Relaxed point defects in ZrN3GaZn (P63mc)

Each is one defect in a periodic cell, named by the atoms that it adds and removes. Nearby atoms may have rearranged, and its site needn't be the most stable one. Unless it was free, the lattice is the bulk crystal's, which may come from another functional.

One interstitial Ga atom (Ga19N54Zn18Zr18, charge +3), loosely relaxed in r2SCAN:
109
Lattice="9.7309 0 0 4.8655 8.4272 0 0 0 15.7991" pbc="T T T"
Zr 6.499 0 0.064
Zr 4.891 2.829 0.079
Zr 8.112 2.824 0.08
Zr 6.497 5.62 0.079
Zr 9.746 5.629 0.067
Zr 12.98 5.63 0.065
N 11.354 4.65 1.031
N 9.704 7.507 1.031
N 13.001 7.505 1.031
N 3.183 1.837 1.103
N 9.788 1.835 1.104
N 6.486 1.87 1.08
N 4.864 4.682 1.082
N 8.107 4.681 1.084
N 6.484 7.557 1.105
Ga 1.62 0.934 1.724
Ga 11.359 4.695 3.016
Ga 9.743 7.492 3.016
Ga 12.975 7.493 3.017
Ga 6.492 1.882 3.063
Ga 4.875 4.684 3.064
Ga 8.109 4.684 3.065
Ga 3.419 1.976 3.186
Ga 9.567 1.978 3.192
Ga 6.495 7.299 3.194
N 1.626 0.94 3.611
N 4.911 0.918 3.645
N 8.076 0.92 3.646
N 6.493 3.75 3.626
N 3.249 3.796 3.645
N 9.737 3.797 3.646
N 4.833 6.537 3.646
N 8.155 6.536 3.647
N 11.359 6.56 3.586
Zn 1.627 0.941 5.614
Zn 4.895 0.919 5.604
Zn 8.092 0.92 5.606
Zn 3.242 3.782 5.604
Zn 6.494 3.75 5.583
Zn 9.745 3.784 5.606
Zn 4.841 6.549 5.607
Zn 8.149 6.549 5.607
Zn 11.359 6.559 5.551
N 3.252 1.881 6.56
N 6.497 1.884 6.591
N 9.743 1.882 6.561
N 4.877 4.689 6.59
N 8.117 4.689 6.592
N 11.362 4.7 6.588
N 6.498 7.501 6.561
N 9.748 7.495 6.589
N 12.978 7.496 6.589
Zr 4.85 2.794 7.931
Zr 8.092 2.794 7.934
Zr 11.335 2.796 7.942
Zr 6.471 5.6 7.935
Zr 9.717 5.603 7.942
Zr 12.958 5.603 7.94
Zr 8.094 8.411 7.943
Zr 11.338 8.412 7.94
Zr 14.579 8.412 7.943
N 1.623 0.937 8.946
N 4.865 0.936 8.95
N 3.244 3.743 8.95
N 11.354 6.554 8.947
N 8.113 0.936 8.951
N 6.489 3.744 8.955
N 9.733 3.743 8.951
N 4.868 6.556 8.95
N 8.11 6.556 8.951
Ga 1.618 0.932 10.899
Ga 4.867 0.934 10.901
Ga 8.1 0.935 10.902
Ga 3.244 3.745 10.901
Ga 6.484 3.741 10.911
Ga 9.723 3.745 10.902
Ga 4.861 6.544 10.902
Ga 8.106 6.544 10.901
Ga 11.349 6.551 10.882
N 3.242 1.87 11.474
N 6.483 1.87 11.515
N 9.724 1.871 11.477
N 4.863 4.676 11.515
N 8.104 4.677 11.516
N 11.349 4.682 11.483
N 6.484 7.483 11.477
N 9.73 7.485 11.483
N 12.968 7.485 11.484
Zn 3.28 1.893 13.38
Zn 6.482 1.877 13.443
Zn 9.69 1.897 13.382
Zn 4.868 4.671 13.443
Zn 8.091 4.669 13.445
Zn 11.345 4.76 13.389
Zn 6.489 7.443 13.382
Zn 9.796 7.441 13.39
Zn 12.9 7.444 13.391
N 1.616 0.93 14.436
N 4.869 0.943 14.482
N 8.096 0.94 14.489
N 3.253 3.741 14.481
N 9.714 3.741 14.491
N 4.864 6.537 14.49
N 8.099 6.538 14.492
N 11.347 6.547 14.499
N 6.483 3.74 14.575
Zr 11.365 2.902 15.594
Zr 8.195 8.394 15.592
Zr 14.529 8.389 15.583

One interstitial Ga atom (Ga19N54Zn18Zr18, charge +1), loosely relaxed in r2SCAN:
109
Lattice="9.7309 0 0 4.8655 8.4272 0 0 0 15.7991" pbc="T T T"
Zr 6.497 0.034 0.044
Zr 6.499 5.629 0.049
Zr 9.747 5.629 0.023
Zr 12.971 5.632 0.024
Zr 4.867 2.836 0.054
Zr 8.13 2.836 0.056
N 9.712 7.487 1.049
N 12.993 7.489 1.049
N 6.485 1.853 1.093
N 11.352 4.637 1.055
N 4.859 4.682 1.083
N 8.109 4.68 1.094
N 6.488 7.556 1.131
N 3.231 1.806 1.165
N 9.748 1.803 1.164
Ga 1.625 0.948 1.729
Ga 6.493 1.846 3.029
Ga 4.876 4.655 3.033
Ga 8.109 4.655 3.04
Ga 11.359 4.665 3.004
Ga 9.746 7.462 3.002
Ga 12.972 7.462 3.003
Ga 3.438 1.948 3.173
Ga 9.554 1.946 3.18
Ga 6.494 7.28 3.16
N 1.626 0.914 3.628
N 6.492 3.719 3.63
N 11.359 6.53 3.599
N 4.919 0.885 3.664
N 8.069 0.887 3.664
N 3.253 3.771 3.658
N 9.734 3.769 3.66
N 4.837 6.509 3.651
N 8.151 6.509 3.654
Zn 11.358 6.548 5.547
Zn 1.63 0.932 5.604
Zn 4.9 0.905 5.604
Zn 8.087 0.905 5.604
Zn 6.492 3.733 5.571
Zn 3.245 3.771 5.599
Zn 9.743 3.771 5.602
Zn 4.842 6.539 5.594
Zn 8.145 6.538 5.597
N 3.256 1.873 6.576
N 6.498 1.874 6.606
N 9.742 1.872 6.577
N 4.877 4.681 6.602
N 8.116 4.68 6.602
N 11.362 4.69 6.599
N 6.497 7.493 6.575
N 9.748 7.484 6.601
N 12.978 7.485 6.602
Zr 4.851 2.789 7.934
Zr 8.09 2.791 7.936
Zr 11.337 2.792 7.94
Zr 6.472 5.593 7.932
Zr 9.717 5.601 7.943
Zr 12.955 5.601 7.941
Zr 8.096 8.405 7.94
Zr 11.336 8.404 7.946
Zr 14.578 8.406 7.94
N 1.623 0.93 8.949
N 4.865 0.931 8.955
N 8.113 0.931 8.955
N 3.245 3.737 8.951
N 6.488 3.739 8.957
N 9.734 3.737 8.951
N 4.869 6.549 8.953
N 11.353 6.548 8.956
N 8.108 6.551 8.953
Ga 1.618 0.942 10.911
Ga 4.865 0.943 10.916
Ga 8.1 0.944 10.916
Ga 6.483 3.749 10.92
Ga 3.243 3.753 10.911
Ga 9.722 3.753 10.911
Ga 4.861 6.553 10.912
Ga 8.104 6.553 10.911
Ga 11.348 6.555 10.902
N 3.241 1.879 11.479
N 6.482 1.88 11.514
N 9.724 1.88 11.478
N 4.863 4.686 11.503
N 8.102 4.687 11.502
N 11.348 4.687 11.48
N 6.483 7.495 11.478
N 9.728 7.494 11.482
N 12.968 7.494 11.482
Zn 3.272 1.94 13.403
Zn 9.705 1.939 13.402
Zn 4.873 4.704 13.446
Zn 8.095 4.703 13.446
Zn 11.35 4.751 13.407
Zn 6.486 7.502 13.402
Zn 9.788 7.473 13.404
Zn 12.906 7.477 13.404
Zn 6.485 1.924 13.458
N 1.616 0.973 14.421
N 3.252 3.798 14.436
N 9.715 3.797 14.436
N 4.871 0.975 14.455
N 8.1 0.97 14.451
N 6.483 3.791 14.519
N 4.866 6.581 14.452
N 8.097 6.579 14.456
N 11.345 6.577 14.465
Zr 11.358 2.896 15.618
Zr 8.214 8.398 15.607
Zr 14.504 8.396 15.603

One interstitial Ga atom (Ga19N54Zn18Zr18, charge +2, atomic moments summing to 0.7 μB), loosely relaxed in r2SCAN:
109
Lattice="9.7309 0 0 4.8655 8.4272 0 0 0 15.7991" pbc="T T T"
Zr 9.748 5.628 0.046
Zr 12.976 5.63 0.045
Zr 6.498 0.014 0.062
Zr 4.886 2.835 0.068
Zr 8.113 2.833 0.07
Zr 6.499 5.618 0.065
N 11.352 4.643 1.041
N 9.705 7.496 1.039
N 13 7.497 1.038
N 3.201 1.824 1.132
N 9.775 1.823 1.131
N 6.486 1.856 1.088
N 4.862 4.683 1.083
N 8.11 4.682 1.091
N 6.487 7.552 1.117
Ga 1.622 0.936 1.725
Ga 6.492 1.869 3.045
Ga 4.874 4.673 3.047
Ga 11.358 4.684 3.007
Ga 9.744 7.482 3.007
Ga 12.973 7.483 3.008
Ga 8.109 4.673 3.053
Ga 3.429 1.967 3.171
Ga 9.56 1.967 3.178
Ga 6.494 7.289 3.175
N 1.625 0.929 3.617
N 6.491 3.738 3.628
N 3.25 3.787 3.649
N 4.833 6.526 3.648
N 11.359 6.549 3.592
N 4.913 0.906 3.652
N 8.073 0.908 3.653
N 9.735 3.786 3.651
N 8.153 6.526 3.65
Zn 11.358 6.555 5.549
Zn 1.627 0.936 5.605
Zn 4.896 0.914 5.602
Zn 8.09 0.914 5.603
Zn 6.492 3.743 5.576
Zn 3.243 3.776 5.6
Zn 9.743 3.778 5.602
Zn 4.841 6.544 5.6
Zn 8.146 6.544 5.602
N 3.252 1.876 6.567
N 6.496 1.879 6.596
N 9.742 1.877 6.568
N 4.877 4.685 6.595
N 8.116 4.685 6.596
N 11.362 4.695 6.593
N 6.497 7.498 6.567
N 9.747 7.49 6.595
N 12.978 7.491 6.594
Zr 4.85 2.791 7.933
Zr 8.091 2.792 7.935
Zr 11.335 2.793 7.942
Zr 6.47 5.598 7.934
Zr 9.716 5.601 7.944
Zr 12.958 5.602 7.941
Zr 8.093 8.407 7.942
Zr 11.337 8.408 7.943
Zr 14.579 8.409 7.943
N 1.623 0.933 8.948
N 3.244 3.74 8.95
N 4.864 0.933 8.951
N 8.113 0.933 8.953
N 6.488 3.742 8.954
N 9.733 3.74 8.951
N 4.868 6.553 8.952
N 8.109 6.553 8.951
N 11.354 6.551 8.95
Ga 1.618 0.936 10.905
Ga 4.866 0.937 10.908
Ga 8.101 0.938 10.909
Ga 3.244 3.747 10.905
Ga 6.484 3.744 10.915
Ga 9.723 3.747 10.906
Ga 4.862 6.548 10.907
Ga 8.106 6.548 10.906
Ga 11.349 6.551 10.891
N 3.242 1.873 11.479
N 6.483 1.874 11.515
N 9.725 1.873 11.48
N 4.864 4.68 11.509
N 8.104 4.68 11.509
N 11.349 4.682 11.483
N 6.484 7.488 11.48
N 9.73 7.488 11.484
N 12.968 7.488 11.485
Zn 3.271 1.912 13.394
Zn 9.702 1.915 13.395
Zn 4.869 4.683 13.445
Zn 8.098 4.683 13.446
Zn 11.349 4.752 13.4
Zn 6.489 7.47 13.395
Zn 9.794 7.457 13.399
Zn 12.902 7.459 13.4
Zn 6.483 1.897 13.452
N 1.617 0.949 14.432
N 4.869 0.956 14.472
N 8.099 0.953 14.473
N 3.253 3.769 14.461
N 6.485 3.766 14.54
N 9.716 3.769 14.466
N 4.866 6.557 14.474
N 8.1 6.558 14.479
N 11.347 6.559 14.481
Zr 11.362 2.897 15.613
Zr 8.201 8.397 15.607
Zr 14.519 8.393 15.598

One interstitial Zr atom (Ga18N54Zn18Zr19, charge +4), loosely relaxed in r2SCAN:
109
Lattice="9.7309 0 0 4.8655 8.4272 0 0 0 15.7991" pbc="T T T"
Zr 4.886 2.791 0.038
Zr 8.117 2.794 0.039
Zr 6.505 5.594 0.041
Zr 4.879 8.41 0.032
Zr 8.128 8.408 0.032
Zr 11.366 8.414 0.06
N 3.237 1.852 1.048
N 11.351 4.652 0.97
N 6.486 1.847 1.089
N 9.736 1.854 1.051
N 4.851 4.655 1.086
N 8.121 4.654 1.089
N 9.727 7.446 1.082
N 12.977 7.447 1.081
N 6.487 7.451 1.067
Ga 11.361 4.843 2.764
Ga 3.273 1.856 2.939
Ga 9.72 1.858 2.943
Ga 6.496 1.876 3.024
Ga 4.897 4.719 3.004
Ga 8.097 4.714 3.008
Ga 6.497 7.427 2.98
Ga 9.72 7.507 3.017
Ga 13.004 7.509 3.016
N 1.631 0.922 3.535
N 8.127 0.951 3.65
N 3.202 3.741 3.648
N 6.496 3.745 3.648
N 4.865 0.95 3.652
N 9.794 3.741 3.654
N 4.871 6.561 3.654
N 8.123 6.56 3.655
N 11.362 6.569 3.653
Zn 11.374 4.135 4.972
Zn 3.868 3.433 5.488
Zn 9.144 3.444 5.499
Zn 4.968 0.822 5.591
Zn 8.024 0.823 5.588
Zr 1.636 0.885 5.563
Zn 6.497 3.713 5.591
Zn 4.809 6.498 5.589
Zn 8.173 6.498 5.591
Zn 11.357 6.674 5.614
N 3.22 1.815 6.587
N 9.778 1.805 6.59
N 4.911 4.654 6.628
N 8.082 4.654 6.635
N 6.494 7.525 6.628
N 6.502 1.848 6.652
N 11.356 4.706 6.749
N 9.731 7.474 6.662
N 12.993 7.475 6.66
Zr 3.224 5.571 7.995
Zr 6.475 5.553 7.991
Zr 9.726 5.567 7.994
Zr 11.339 8.373 8.021
Zr 4.876 2.762 8.071
Zr 8.071 2.757 8.068
Zr 11.338 2.812 8.12
Zr 8.13 8.359 8.131
Zr 14.555 8.361 8.112
N 1.622 0.911 9.027
N 4.877 0.912 9.033
N 8.097 0.911 9.033
N 3.26 3.711 9.018
N 6.482 3.708 9.027
N 9.712 3.713 9.019
N 4.887 6.503 9.002
N 8.09 6.499 9.004
N 11.354 6.511 9.001
Ga 1.615 0.898 11.028
Ga 4.863 0.897 11.03
Ga 8.099 0.896 11.026
Ga 3.241 3.707 11.018
Ga 6.48 3.705 11.022
Ga 9.719 3.706 11.017
Ga 4.863 6.509 11.002
Ga 8.099 6.508 11.007
Ga 11.347 6.512 10.986
N 4.86 4.643 11.546
N 8.099 4.641 11.547
N 11.345 4.641 11.536
N 6.481 7.448 11.545
N 9.723 7.446 11.538
N 12.969 7.446 11.538
N 3.239 1.833 11.55
N 6.481 1.834 11.562
N 9.721 1.833 11.552
Zn 3.259 1.831 13.485
Zn 6.482 1.829 13.504
Zn 9.703 1.831 13.486
Zn 4.871 4.637 13.483
Zn 8.091 4.636 13.485
Zn 11.346 4.654 13.471
Zn 6.48 7.449 13.486
Zn 9.736 7.47 13.477
Zn 12.954 7.469 13.477
N 1.615 0.892 14.506
N 4.86 0.895 14.518
N 8.099 0.894 14.521
N 3.244 3.707 14.49
N 6.478 3.708 14.52
N 9.714 3.706 14.493
N 4.863 6.518 14.507
N 8.096 6.517 14.507
N 11.344 6.528 14.495
Zr 1.637 2.775 15.76
Zr 3.277 5.614 15.773
Zr 9.722 5.615 15.772

One interstitial Zr atom (Ga18N54Zn18Zr19, charge +3, atomic moments summing to 0.7 μB), loosely relaxed in r2SCAN:
109
Lattice="9.7309 0 0 4.8655 8.4272 0 0 0 15.7991" pbc="T T T"
Zr 4.887 2.801 0.04
Zr 8.116 2.802 0.039
Zr 6.502 5.602 0.043
Zr 4.878 8.415 0.032
Zr 8.125 8.414 0.034
Zr 11.368 8.42 0.064
N 3.239 1.859 1.048
N 9.734 1.859 1.049
N 11.352 4.659 0.989
N 6.486 1.854 1.091
N 4.852 4.662 1.091
N 8.12 4.662 1.092
N 6.486 7.458 1.07
N 9.725 7.455 1.085
N 12.978 7.455 1.086
Ga 11.359 4.841 2.795
Ga 3.273 1.853 2.943
Ga 9.719 1.855 2.945
Ga 6.496 1.875 3.032
Ga 4.899 4.723 3.012
Ga 8.095 4.718 3.014
Ga 6.497 7.436 2.988
Ga 9.721 7.508 3.026
Ga 13.001 7.509 3.026
N 1.63 0.93 3.533
N 3.208 3.737 3.645
N 4.865 0.951 3.652
N 8.127 0.951 3.651
N 6.496 3.746 3.653
N 9.788 3.736 3.65
N 4.872 6.565 3.66
N 8.12 6.563 3.66
N 11.361 6.575 3.653
Zn 11.377 4.028 4.994
Zn 3.899 3.421 5.482
Zn 9.119 3.434 5.494
Zn 4.967 0.823 5.601
Zn 8.018 0.819 5.6
Zr 1.628 0.899 5.571
Zn 6.498 3.705 5.605
Zn 4.811 6.5 5.604
Zn 8.168 6.5 5.604
Zn 11.357 6.636 5.619
N 3.267 1.806 6.59
N 6.499 1.834 6.635
N 9.722 1.789 6.592
N 4.916 4.656 6.627
N 8.078 4.653 6.633
N 6.491 7.529 6.628
N 11.356 4.707 6.738
N 9.734 7.459 6.651
N 12.986 7.457 6.653
Zr 1.616 2.787 8.017
Zr 3.221 5.546 8.009
Zr 6.474 5.528 8.009
Zr 9.725 5.545 8.006
Zr 11.335 8.352 8.01
Zr 4.859 2.727 8.057
Zr 8.087 2.725 8.052
Zr 4.825 8.348 8.104
Zr 8.128 8.345 8.104
N 1.625 0.912 9.005
N 4.877 0.894 9.041
N 8.094 0.893 9.039
N 3.252 3.713 9.029
N 6.483 3.704 9.028
N 9.723 3.716 9.019
N 4.884 6.497 9.011
N 8.097 6.498 9.012
N 11.355 6.513 9.015
Ga 1.618 0.916 10.991
Ga 4.863 0.906 11.017
Ga 8.1 0.905 11.017
Ga 3.239 3.72 10.993
Ga 6.481 3.714 11.002
Ga 9.725 3.72 10.988
Ga 4.865 6.517 10.998
Ga 8.1 6.517 10.998
Ga 11.347 6.521 10.984
N 3.239 1.844 11.549
N 9.724 1.845 11.545
N 8.101 4.649 11.549
N 11.346 4.652 11.543
N 6.482 7.465 11.543
N 9.723 7.455 11.546
N 12.972 7.455 11.546
N 6.482 1.844 11.566
N 4.863 4.651 11.551
Zn 3.256 1.84 13.478
Zn 6.483 1.836 13.5
Zn 9.707 1.841 13.476
Zn 4.87 4.645 13.48
Zn 8.093 4.644 13.478
Zn 11.345 4.661 13.47
Zn 6.482 7.462 13.479
Zn 9.737 7.474 13.478
Zn 12.954 7.474 13.477
N 1.614 0.901 14.509
N 4.86 0.903 14.524
N 8.099 0.902 14.525
N 3.244 3.715 14.498
N 6.479 3.716 14.523
N 9.714 3.714 14.5
N 4.863 6.524 14.512
N 8.096 6.523 14.514
N 11.345 6.534 14.506
Zr 1.636 2.786 15.767
Zr 3.278 5.62 15.784
Zr 9.726 5.62 15.783

N in place of one Zn atom (Ga18N55Zn17Zr18, charge +1), loosely relaxed in r2SCAN:
108
Lattice="9.7309 0 0 4.8655 8.4272 0 0 0 15.7991" pbc="T T T"
Zr 3.247 0.008 0.103
Zr 6.506 0.01 0.116
Zr 4.879 2.811 0.052
Zr 6.503 5.631 0.058
Zr 9.738 5.62 0.097
Zr 12.981 5.633 0.053
N 9.73 1.869 1.046
N 3.242 1.892 1.076
N 6.486 1.893 1.078
N 4.863 4.679 1.068
N 8.092 4.666 1.073
N 11.369 4.668 1.074
N 6.466 7.481 1.075
N 9.734 7.489 1.119
N 12.995 7.477 1.079
Ga 3.248 1.884 3.018
Ga 6.494 1.884 3.021
Ga 9.736 1.876 2.994
Ga 4.87 4.685 3.02
Ga 8.11 4.68 3.016
Ga 11.363 4.68 3.017
Ga 6.486 7.493 3.019
Ga 12.987 7.492 3.022
Ga 9.736 7.495 3.061
N 1.625 0.942 3.615
N 4.871 0.947 3.632
N 8.117 0.941 3.616
N 9.736 3.746 3.614
N 3.252 3.751 3.632
N 6.49 3.752 3.63
N 4.872 6.554 3.631
N 8.109 6.554 3.628
N 11.363 6.554 3.632
Zn 1.62 0.945 5.538
Zn 8.122 0.944 5.539
Zn 4.872 0.975 5.548
Zn 9.736 3.74 5.538
Zn 8.087 6.542 5.545
Zn 11.388 6.542 5.548
Zn 3.266 3.759 5.556
Zn 6.481 3.757 5.554
Zn 4.871 6.545 5.555
N 3.25 1.88 6.622
N 6.495 1.879 6.619
N 9.739 1.879 6.626
N 4.873 4.688 6.632
N 8.116 4.687 6.619
N 11.36 4.687 6.622
N 6.494 7.498 6.618
N 9.736 7.496 6.616
N 12.982 7.497 6.619
Zr 1.622 2.805 7.913
Zr 8.084 2.804 7.914
Zr 9.719 5.62 7.894
Zr 4.852 8.402 7.914
Zr 8.11 8.408 7.892
Zr 11.325 8.408 7.894
Zr 4.852 2.799 7.959
Zr 6.472 5.605 7.957
Zr 12.963 5.603 7.959
N 1.619 0.938 8.977
N 4.868 0.928 8.982
N 8.113 0.938 8.976
N 3.234 3.739 8.985
N 6.5 3.74 8.983
N 9.731 3.742 8.977
N 4.867 6.568 8.983
N 8.119 6.561 8.981
N 11.348 6.562 8.981
Ga 1.926 0.749 10.809
Ga 7.799 0.753 10.808
Ga 9.725 4.089 10.813
Ga 4.861 0.924 10.949
Ga 3.249 3.747 10.943
Ga 6.472 3.749 10.942
Ga 4.862 6.536 10.942
Ga 8.112 6.553 10.948
Ga 11.341 6.553 10.948
N 4.86 4.676 11.53
N 3.25 1.877 11.551
N 6.472 1.878 11.551
N 8.09 4.684 11.551
N 11.361 4.683 11.551
N 6.482 7.469 11.552
N 9.726 7.486 11.551
N 12.973 7.47 11.551
N 9.722 1.891 11.743
N 9.725 1.871 12.892
Zn 3.229 1.834 13.522
Zn 6.493 1.832 13.523
Zn 4.86 4.676 13.496
Zn 8.13 4.683 13.519
Zn 11.317 4.683 13.521
Zn 6.499 7.507 13.521
Zn 9.729 7.488 13.531
Zn 12.946 7.512 13.522
N 4.859 0.927 14.51
N 3.231 3.734 14.468
N 6.484 3.734 14.47
N 8.101 6.545 14.514
N 11.345 6.546 14.51
N 4.857 6.551 14.471
N 1.693 0.886 14.569
N 8.027 0.885 14.567
N 9.725 3.823 14.564
Zr 9.742 0.046 15.753
Zr 8.153 2.798 15.755
Zr 11.34 2.803 15.762

N in place of one Zn atom (Ga18N55Zn17Zr18, charge +3), loosely relaxed in r2SCAN:
108
Lattice="9.7309 0 0 4.8655 8.4272 0 0 0 15.7991" pbc="T T T"
Zr 4.879 2.795 0.002
Zr 1.71 2.71 0.087
Zr 8.034 2.7 0.084
Zr 3.26 5.606 0.118
Zr 6.497 5.602 0.118
Zr 8.101 8.404 0.068
Zr 11.382 8.404 0.077
Zr 9.738 5.7 0.155
N 9.729 1.871 1.028
N 8.132 4.606 1.036
N 11.332 4.611 1.041
N 3.261 1.85 1.09
N 6.474 1.852 1.092
N 4.865 4.628 1.079
N 9.733 7.423 1.131
N 6.476 7.456 1.082
N 12.983 7.457 1.087
Ga 9.735 1.866 3.02
Ga 8.12 4.662 3.032
Ga 11.353 4.664 3.035
Ga 6.486 7.481 3.048
Ga 3.249 1.868 3.073
Ga 6.491 1.867 3.076
Ga 4.87 4.672 3.058
Ga 9.736 7.474 3.101
Ga 12.985 7.481 3.052
N 1.621 0.93 3.615
N 4.87 0.928 3.635
N 8.12 0.93 3.618
N 3.246 3.74 3.626
N 6.496 3.741 3.624
N 9.736 3.731 3.614
N 4.871 6.543 3.631
N 8.107 6.535 3.625
N 11.364 6.535 3.628
Zn 9.736 3.739 5.549
Zn 1.614 0.943 5.553
Zn 8.133 0.945 5.556
Zn 4.873 0.96 5.568
Zn 3.256 3.761 5.564
Zn 6.491 3.76 5.562
Zn 8.083 6.543 5.555
Zn 11.391 6.543 5.558
Zn 4.872 6.552 5.565
N 3.246 1.881 6.61
N 6.501 1.882 6.61
N 9.741 1.883 6.624
N 4.874 4.692 6.615
N 8.119 4.689 6.609
N 11.358 4.689 6.611
N 6.492 7.506 6.614
N 9.737 7.503 6.608
N 12.985 7.505 6.615
Zr 1.621 2.808 7.916
Zr 4.851 2.802 7.935
Zr 8.087 2.807 7.916
Zr 6.473 5.614 7.941
Zr 9.719 5.628 7.88
Zr 12.963 5.612 7.943
Zr 8.105 8.417 7.899
Zr 11.33 8.416 7.899
Zr 14.583 8.409 7.928
N 1.614 0.948 9.002
N 4.868 0.937 8.974
N 8.118 0.949 9.001
N 3.241 3.745 8.969
N 6.493 3.745 8.967
N 9.732 3.752 8.979
N 4.867 6.565 8.98
N 8.118 6.567 8.966
N 11.348 6.567 8.965
Ga 7.839 0.795 10.846
Ga 9.724 4.098 10.807
Ga 1.874 0.798 10.851
Ga 4.859 0.934 10.925
Ga 3.257 3.748 10.903
Ga 6.461 3.75 10.901
Ga 4.861 6.545 10.924
Ga 8.102 6.589 10.906
Ga 11.344 6.589 10.907
N 4.859 4.683 11.53
N 8.069 4.718 11.513
N 11.381 4.718 11.516
N 9.724 7.496 11.537
N 3.253 1.891 11.552
N 6.466 1.893 11.551
N 6.471 7.487 11.559
N 12.98 7.486 11.557
N 9.74 2.105 11.972
N 9.73 2.608 13.041
Zn 7.787 4.859 13.403
Zn 11.664 4.86 13.406
Zn 3.232 1.806 13.499
Zn 6.493 1.8 13.497
Zn 4.859 4.68 13.479
Zn 6.45 7.538 13.506
Zn 9.727 7.466 13.49
Zn 13 7.538 13.507
N 9.724 3.263 14.031
N 4.857 0.895 14.52
N 3.222 3.705 14.486
N 6.492 3.705 14.483
N 4.856 6.518 14.503
N 8.131 6.479 14.529
N 11.316 6.481 14.524
N 1.706 0.856 14.596
N 8.016 0.858 14.59
Zr 0.013 0.006 15.779

N in place of one Zn atom (Ga18N55Zn17Zr18, charge -1, atomic moments summing to 1.5 μB), loosely relaxed in r2SCAN:
108
Lattice="9.7309 0 0 4.8655 8.4272 0 0 0 15.7991" pbc="T T T"
Zr 4.877 2.808 0.044
Zr 6.509 5.631 0.049
Zr 12.978 5.632 0.045
Zr 3.242 0.014 0.096
Zr 6.499 0.01 0.135
Zr 9.736 5.612 0.091
N 9.727 1.871 1.043
N 3.24 1.891 1.079
N 6.474 1.895 1.095
N 4.861 4.677 1.07
N 8.082 4.665 1.082
N 11.366 4.667 1.078
N 6.461 7.474 1.079
N 9.711 7.476 1.132
N 12.989 7.466 1.094
Ga 3.249 1.884 3.017
Ga 6.493 1.885 3.031
Ga 9.737 1.878 2.988
Ga 4.872 4.686 3.018
Ga 8.11 4.682 3.018
Ga 11.363 4.682 3.016
Ga 6.487 7.494 3.016
Ga 12.987 7.492 3.03
Ga 9.733 7.494 3.065
N 1.625 0.943 3.624
N 4.87 0.947 3.648
N 8.12 0.944 3.631
N 9.737 3.747 3.626
N 3.253 3.752 3.636
N 6.49 3.754 3.642
N 4.873 6.555 3.641
N 8.107 6.555 3.643
N 11.363 6.555 3.645
Zn 1.625 0.945 5.557
Zn 4.877 0.963 5.573
Zn 8.133 0.951 5.563
Zn 9.738 3.745 5.559
Zn 3.266 3.76 5.567
Zn 6.497 3.757 5.572
Zn 4.88 6.559 5.571
Zn 8.101 6.552 5.568
Zn 11.38 6.554 5.57
N 3.258 1.888 6.62
N 6.511 1.888 6.63
N 9.746 1.883 6.633
N 4.881 4.693 6.633
N 8.121 4.69 6.624
N 11.371 4.692 6.62
N 6.499 7.502 6.624
N 9.747 7.501 6.613
N 12.996 7.507 6.628
Zr 1.62 2.802 7.944
Zr 9.719 5.612 7.93
Zr 8.108 8.413 7.932
Zr 11.337 8.414 7.929
Zr 4.857 2.796 7.967
Zr 8.104 2.806 7.967
Zr 6.478 5.606 7.966
Zr 12.967 5.608 7.966
Zr 4.861 8.415 7.966
N 1.645 0.937 8.979
N 4.875 0.928 8.976
N 8.119 0.942 9.018
N 3.249 3.747 8.991
N 6.499 3.745 8.993
N 9.745 3.763 8.981
N 4.873 6.563 8.992
N 8.12 6.561 8.984
N 11.35 6.564 8.973
Ga 7.859 0.789 10.93
Ga 1.801 0.891 10.913
Ga 9.784 3.92 10.914
Ga 11.329 6.543 10.948
Ga 4.846 0.917 10.951
Ga 6.488 3.732 10.971
Ga 3.267 3.756 10.972
Ga 8.102 6.547 10.962
Ga 4.857 6.558 10.968
N 3.306 1.886 11.54
N 6.403 1.867 11.544
N 4.886 4.692 11.53
N 8.118 4.674 11.534
N 11.398 4.726 11.54
N 12.93 7.416 11.544
N 6.487 7.498 11.532
N 9.717 7.48 11.546
N 10.168 2.122 11.566
N 9.167 1.551 12.141
Zn 3.21 1.836 13.496
Zn 6.511 1.82 13.505
Zn 4.864 4.679 13.487
Zn 8.147 4.654 13.497
Zn 11.308 4.665 13.495
Zn 6.488 7.532 13.495
Zn 9.727 7.487 13.524
Zn 12.941 7.529 13.504
N 4.851 0.923 14.525
N 3.236 3.736 14.47
N 6.479 3.73 14.472
N 8.092 6.542 14.509
N 11.337 6.541 14.525
N 4.853 6.55 14.474
N 1.684 0.887 14.579
N 8 0.87 14.625
N 9.723 3.818 14.578
Zr 9.734 0.047 15.726
Zr 8.147 2.795 15.73
Zr 11.33 2.799 15.725
